Relaxed structures from a DFT study of the aqueous equilibrium [VO(H2O)5]²⁺ + F⁻ ⇌ [VOF(H2O)4]⁺ + H2O

They can include metastable forms and fragments. Learned potentials proposed many of the starting structures.

A dissolved species (1 F, 8 H, 5 O and 1 V atoms, charge +1, doublet), relaxed in B3LYP-D4 in a continuum of water:
15
pbc="F F F"
V 0.097 -0.275 0.76
F 0.205 1.129 1.954
O -0.001 1.429 -0.749
O 2.125 -0.016 0.317
O -0.234 -1.245 -1.084
O 0.311 -1.612 1.585
O -1.956 -0.101 0.892
H -0.231 -2.216 -1.041
H 2.609 -0.82 0.063
H -0.558 1.333 -1.538
H -2.297 0.699 1.328
H -2.474 -0.216 0.076
H 2.297 0.638 -0.382
H 0.354 -1.008 -1.822
H -0.247 2.283 -0.358

A dissolved species (1 F, 6 H, 4 O and 1 V atoms, charge +1, doublet), relaxed in B3LYP-D4 in a continuum of water:
12
pbc="F F F"
V -0.463 0.174 -0.379
F -0.581 -0.82 -1.917
O -1.581 1.282 -0.322
O 0.679 0.289 1.301
O -1.327 -1.435 0.516
O 1.09 1.11 -1.305
H -1.429 -2.265 0.02
H 1.857 1.477 -0.833
H 0.317 0.025 2.165
H 1.404 0.761 -2.157
H 1.249 1.063 1.455
H -1.216 -1.66 1.456

A dissolved species (1 F, 8 H, 5 O and 1 V atoms, charge +1, doublet), relaxed in B3LYP-D4 in a continuum of water:
15
pbc="F F F"
V -0.269 0.125 -0.759
F 0.923 1.159 -1.717
O -1.062 1.866 0.088
O 0.902 -1.501 -1.259
O -0.989 -1.05 0.841
O -1.519 -0.143 -1.697
O 1.22 0.516 0.918
H -2.003 1.832 0.331
H -0.586 2.172 0.88
H 0.997 -2.213 -0.603
H 1.793 -1.312 -1.599
H -1.852 -1.47 0.685
H -1.051 -0.631 1.716
H 2.085 0.83 0.607
H 1.41 -0.181 1.567

A dissolved species (1 F, 8 H, 5 O and 1 V atoms, charge +1, doublet), relaxed in B3LYP-D4 in a continuum of water:
15
pbc="F F F"
V -0.669 -0.019 -0.462
F -0.298 -0.694 -2.14
O 1.526 -0.504 -0.119
O -2.228 0.258 -0.399
O -0.807 -1.975 0.267
O -0.275 0.731 1.474
O -0.018 1.812 -1.162
H 0.179 0.142 2.1
H 0.041 -2.35 0.561
H -1.435 -2.116 0.997
H 0.455 2.391 -0.54
H 0.495 1.809 -1.988
H 2.021 -0.661 -0.939
H 2.071 0.105 0.405
H -1.055 1.07 1.945

A dissolved species (1 F, 6 H, 4 O and 1 V atoms, charge +1, doublet), relaxed in B3LYP-D4 in a continuum of water:
12
pbc="F F F"
V -0.351 -0.304 0.449
F 0.712 -1.512 1.327
O -0.235 1.069 -1.037
O -1.826 -0.314 1.005
O -0.409 -1.7 -1.031
O 0.571 1.082 1.622
H 0.17 -2.479 -0.975
H 0.669 2.021 1.389
H 1.349 0.819 2.143
H -0.544 -1.495 -1.972
H -0.26 0.858 -1.986
H 0.154 1.954 -0.936

A dissolved species with 12 outer waters (1 F, 32 H, 17 O and 1 V atoms, charge +1, doublet), relaxed in B3LYP-D4 in a continuum of water:
51
pbc="F F F"
V -0.535 -0.718 1.807
F -0.271 0.623 3.112
O -0.049 0.946 0.28
O 1.477 -0.953 1.772
O -0.701 -1.735 -0.029
O -0.92 -2.01 2.652
O -2.451 -0.005 1.563
H -0.417 -2.691 0.057
H 1.891 -1.48 1.03
H -0.822 1.315 -0.211
H -2.607 0.986 1.633
H -2.867 -0.275 0.713
H 2.061 -0.156 1.942
H -0.113 -1.367 -0.747
H 0.469 1.724 0.597
O 2.486 -2.354 -0.259
H 3.467 -2.4 -0.362
H 2.142 -1.781 -0.979
O -0.111 -0.018 -4.163
H -0.014 0.916 -4.403
H -1.086 -0.158 -4.055
O -0.655 3.236 3.025
H -0.676 3.676 3.888
H -0.52 2.273 3.204
O -2.243 1.848 -1.109
H -2.707 0.995 -1.225
H -2.092 2.188 -2.003
O 3.015 1.154 2.245
H 3.853 1.113 1.76
H 2.529 1.925 1.866
O -2.9 2.603 1.53
H -2.667 2.656 0.582
H -2.139 2.988 2.02
O 0.445 -4.124 0.177
H 0.301 -4.736 -0.56
H 1.302 -3.674 -0.019
O 1.006 -0.588 -1.756
H 0.623 -0.36 -2.642
H 0.837 0.184 -1.174
O 5.22 -2.525 -0.429
H 5.531 -3.054 -1.18
H 5.651 -1.664 -0.543
O -3.124 -0.894 -1.013
H -2.319 -1.417 -0.788
H -3.872 -1.509 -0.961
O 1.364 3.089 1.24
H 1.567 3.864 0.694
H 0.697 3.375 1.911
O -2.769 -0.549 -3.793
H -2.93 -0.654 -2.829
H -3.357 0.171 -4.068
